Relaxed structures: Fd-3m C(100) on P-4m2 InGaP2(001) [zincblende (100)]

5 cells of C(100) on 2 of InGaP2(001), with [031] along [110]; the film is strained by +0.1% and +0.1% in the plane and +0.0% along its normal. The learned potential PET-MAD placed the film on the substrate, for up to three pairs of terminations. DFT then relaxed up to 6 Å on each side of the interface, with the rest of the substrate held and the rest of the film rigid, and the same atoms of each slab alone.

The interface (C80Ga8H10In8P16), relaxed in r2SCAN+rVV10:
122
Lattice="3.9847 3.9847 0 -3.9847 3.9847 0 0 0 50.4" pbc="T T F"
Ga -1.991 5.976 7.026
P -1.991 3.791 7.112
P 1.992 4.178 7.112
In -0.001 3.982 8.753
In -0.001 7.968 8.751
P -0.002 1.989 10.312
P 0.003 5.975 10.312
Ga -1.992 1.992 11.608
Ga 1.992 1.992 11.608
P -1.992 3.985 12.915
P 1.992 3.985 12.915
In 0 0 14.463
In 0 3.985 14.463
P 0 1.992 16.011
P 0 5.977 16.011
Ga -1.992 1.992 17.318
Ga 1.992 1.992 17.318
P -1.992 3.985 18.624
P 1.992 3.985 18.624
In 0 0 20.172
In 0 3.985 20.172
P 0 1.992 21.72
P 0 5.977 21.72
Ga -1.992 1.992 23.027
Ga 1.992 1.992 23.027
P -1.992 3.985 24.251
P 1.991 3.985 24.415
In -3.892 4.039 25.9
In -0.095 3.951 25.904
Ga -0.004 1.999 27.68
P -2.425 2.536 27.771
P -1.564 5.454 27.771
C -1.995 3.995 28.981
C 0.517 3.548 29.097
C 3.461 4.44 29.095
C 1.077 5.277 29.124
C -1.081 6.695 29.127
C 1.611 2.888 29.95
C -0.784 3.643 29.898
C -3.207 4.346 29.897
C 2.369 5.101 29.949
C -0.001 5.986 29.973
C 1.177 1.615 30.779
C -1.182 2.388 30.779
C 1.991 3.995 30.917
C -0.45 4.814 30.858
C 0.446 7.159 30.857
C -0.003 2.002 31.69
C -2.369 2.792 31.72
C -1.62 5.196 31.72
C 3.201 3.59 31.752
C 0.78 4.398 31.751
C -0.392 0.809 32.613
C 0.388 3.196 32.613
C -1.995 3.994 32.614
C 1.196 5.59 32.623
C -1.201 6.383 32.623
C 1.592 2.799 33.506
C -0.799 3.596 33.506
C -3.19 4.393 33.506
C 2.388 5.19 33.506
C -0.002 5.987 33.506
C 1.193 1.604 34.396
C -1.198 2.401 34.396
C 1.99 3.995 34.396
C -0.401 4.792 34.396
C 0.396 7.182 34.396
C -0.002 2.002 35.286
C -2.393 2.799 35.286
C 3.185 3.596 35.286
C 0.795 4.393 35.286
C -1.596 5.19 35.286
C -0.401 0.807 36.176
C 0.396 3.198 36.176
C -1.995 3.995 36.176
C 1.193 5.588 36.176
C -1.198 6.386 36.176
C 1.592 2.799 37.066
C -0.799 3.596 37.066
C -3.19 4.393 37.066
C 2.388 5.19 37.066
C -0.002 5.987 37.066
C 1.193 1.604 37.956
C -1.198 2.401 37.956
C 1.99 3.995 37.956
C -0.401 4.792 37.956
C 0.396 7.182 37.956
C -0.002 2.002 38.841
C -2.393 2.799 38.841
C 3.185 3.596 38.841
C 0.794 4.393 38.841
C -1.596 5.189 38.841
C -0.4 0.807 39.729
C 0.397 3.197 39.729
C -1.994 3.994 39.729
C 1.193 5.588 39.729
C -1.197 6.385 39.729
C 1.591 2.796 40.612
C -0.799 3.593 40.612
C -3.19 4.39 40.612
C 2.388 5.187 40.612
C -0.003 5.984 40.612
C 1.193 1.599 41.511
C -1.198 2.396 41.511
C 1.99 3.99 41.511
C -0.401 4.786 41.511
C 0.396 7.177 41.511
C 0.045 2.143 42.345
C -2.346 2.94 42.345
C 3.233 3.737 42.345
C 0.842 4.534 42.345
C -1.549 5.331 42.345
H -0.435 0.708 42.596
H 0.361 3.099 42.596
H -2.029 3.896 42.596
H 1.158 5.49 42.596
H -1.232 6.287 42.596
H -0.075 1.765 43.361
H -2.466 2.562 43.361
H 3.112 3.359 43.361
H 0.721 4.155 43.361
H -1.669 4.952 43.361

The strained slab of Fd-3m C(100) alone (C80H10), relaxed in r2SCAN+rVV10:
90
Lattice="3.9847 3.9847 0 -3.9847 3.9847 0 0 0 28" pbc="T T F"
C 1.219 5.753 6.83
C -0.248 1.381 7.031
C 0.199 2.689 7.015
C -1.815 4.536 7.03
C -1.37 5.843 7.016
C 2.341 5.255 7.639
C 1.558 2.717 7.694
C -0.809 3.611 7.703
C -3.176 4.503 7.702
C 0.014 5.913 7.655
C 1.986 3.986 8.524
C 0.379 7.217 8.529
C -1.288 2.466 8.644
C 1.185 1.618 8.739
C -0.33 4.755 8.65
C 3.172 3.606 9.44
C -0.035 2.03 9.544
C -2.442 2.826 9.501
C 0.82 4.388 9.507
C -1.581 5.187 9.547
C -0.424 0.816 10.387
C 0.391 3.212 10.414
C -2.009 4.004 10.412
C 1.183 5.601 10.395
C -1.194 6.399 10.391
C 1.581 2.81 11.288
C -0.809 3.607 11.288
C -3.2 4.404 11.288
C 2.378 5.201 11.288
C -0.012 5.998 11.288
C 1.183 1.615 12.178
C -1.208 2.412 12.178
C 1.98 4.005 12.178
C -0.411 4.802 12.178
C 0.386 7.193 12.178
C -0.012 2.013 13.068
C -2.403 2.81 13.068
C 3.175 3.607 13.068
C 0.784 4.404 13.068
C -1.606 5.201 13.068
C -0.411 0.818 13.957
C 0.386 3.209 13.957
C -2.005 4.005 13.957
C 1.183 5.599 13.957
C -1.208 6.396 13.957
C 1.581 2.81 14.847
C -0.809 3.607 14.847
C -3.2 4.404 14.847
C 2.378 5.201 14.847
C -0.012 5.998 14.847
C 1.183 1.615 15.737
C -1.208 2.412 15.737
C 1.98 4.005 15.737
C -0.411 4.802 15.737
C 0.386 7.193 15.737
C -0.013 2.013 16.623
C -2.403 2.809 16.623
C 3.175 3.607 16.623
C 0.784 4.403 16.623
C -1.606 5.2 16.623
C -0.41 0.817 17.511
C 0.386 3.208 17.511
C -2.004 4.005 17.511
C 1.183 5.599 17.511
C -1.207 6.396 17.511
C 1.581 2.807 18.393
C -0.809 3.604 18.393
C -3.2 4.401 18.393
C 2.378 5.198 18.393
C -0.013 5.995 18.393
C 1.183 1.609 19.293
C -1.208 2.406 19.293
C 1.98 4 19.293
C -0.411 4.797 19.293
C 0.386 7.188 19.293
C 0.035 2.154 20.127
C -2.356 2.951 20.127
C 3.223 3.748 20.127
C 0.832 4.545 20.127
C -1.559 5.341 20.127
H -0.446 0.719 20.378
H 0.351 3.11 20.378
H -2.039 3.907 20.378
H 1.148 5.501 20.378
H -1.242 6.298 20.378
H -0.086 1.776 21.142
H -2.476 2.572 21.142
H 3.102 3.369 21.142
H 0.711 4.166 21.142
H -1.679 4.963 21.142

The interface (C80Ga8H10In8P16), relaxed in r2SCAN+rVV10:
122
Lattice="3.9847 3.9847 0 -3.9847 3.9847 0 0 0 50.4" pbc="T T F"
In -0.005 0.008 7.187
P -0.003 2.363 7.524
P -0.003 5.621 7.525
Ga 1.988 1.993 8.916
Ga 1.987 5.978 8.915
P -2.006 3.985 10.248
P 2.007 3.985 10.248
In 0 0 11.794
In 0 3.985 11.794
P 0 1.992 13.343
P 0 5.977 13.343
Ga -1.992 1.992 14.649
Ga 1.992 1.992 14.649
P -1.992 3.985 15.956
P 1.992 3.985 15.956
In 0 0 17.504
In 0 3.985 17.504
P 0 1.992 19.052
P 0 5.977 19.052
Ga -1.992 1.992 20.358
Ga 1.992 1.992 20.358
P -1.992 3.985 21.665
P 1.992 3.985 21.665
In 0 0 23.213
In 0 3.985 23.213
P 0.368 1.982 24.715
P 0.083 5.985 24.8
Ga -1.726 1.832 25.588
Ga -0.325 5.528 27.078
P -1.442 3.476 27.386
In 1.901 3.813 27.361
P -3.235 4.712 27.837
C 1.261 2.232 28.946
C -1.284 2.711 29.119
C -0.146 6.028 29.083
C 2.213 5.12 29.153
C 0.364 7.578 29.221
C 0.077 2.681 29.858
C 0.913 5.232 29.926
C -1.507 5.973 29.864
C -2.328 3.447 30.01
C 3.257 4.35 30.008
C 0.47 3.951 30.742
C -1.876 4.715 30.783
C -0.265 1.526 30.868
C 2.799 3.165 30.856
C 1.273 6.322 30.945
C 0.91 1.147 31.725
C 1.642 3.544 31.719
C -0.704 4.332 31.686
C -1.494 1.934 31.766
C 0.057 6.733 31.76
C 1.276 2.343 32.618
C -1.106 3.141 32.619
C -3.504 3.942 32.63
C 2.073 4.729 32.629
C -0.325 5.527 32.618
C 0.081 2.74 33.511
C -2.31 3.537 33.511
C 3.269 4.333 33.511
C 0.878 5.13 33.511
C -1.513 5.927 33.511
C -0.317 1.544 34.401
C 2.871 3.138 34.401
C 0.48 3.935 34.401
C -1.911 4.732 34.401
C 1.277 6.326 34.401
C 0.878 1.146 35.291
C -1.513 1.943 35.291
C 1.675 3.537 35.291
C -0.716 4.333 35.291
C 0.081 6.724 35.291
C 1.277 2.341 36.18
C -1.114 3.138 36.18
C -3.505 3.935 36.18
C 2.074 4.732 36.18
C -0.317 5.529 36.18
C 0.081 2.74 37.07
C -2.31 3.537 37.07
C 3.269 4.333 37.07
C 0.878 5.13 37.07
C -1.513 5.927 37.07
C -0.317 1.544 37.96
C 2.871 3.138 37.96
C 0.48 3.935 37.96
C -1.911 4.732 37.96
C 1.277 6.326 37.96
C 0.878 1.145 38.845
C -1.513 1.942 38.845
C 1.675 3.536 38.845
C -0.716 4.333 38.845
C 0.081 6.724 38.845
C 1.277 2.341 39.733
C -1.114 3.138 39.733
C -3.505 3.935 39.733
C 2.074 4.732 39.733
C -0.317 5.529 39.733
C 0.081 2.737 40.616
C -2.31 3.534 40.616
C 3.269 4.331 40.616
C 0.878 5.128 40.616
C -1.513 5.924 40.616
C -0.317 1.539 41.516
C 2.87 3.133 41.516
C 0.479 3.93 41.516
C -1.911 4.727 41.516
C 1.276 6.321 41.516
C 0.926 1.286 42.35
C -1.465 2.083 42.35
C 1.723 3.677 42.35
C -0.668 4.474 42.35
C 0.129 6.865 42.35
H 1.242 2.243 42.601
H -1.149 3.04 42.601
H -3.54 3.837 42.601
H 2.039 4.633 42.601
H -0.352 5.43 42.601
H 0.805 0.908 43.365
H -1.586 1.705 43.365
H 1.602 3.299 43.365
H -0.789 4.096 43.365
H 0.008 6.487 43.365
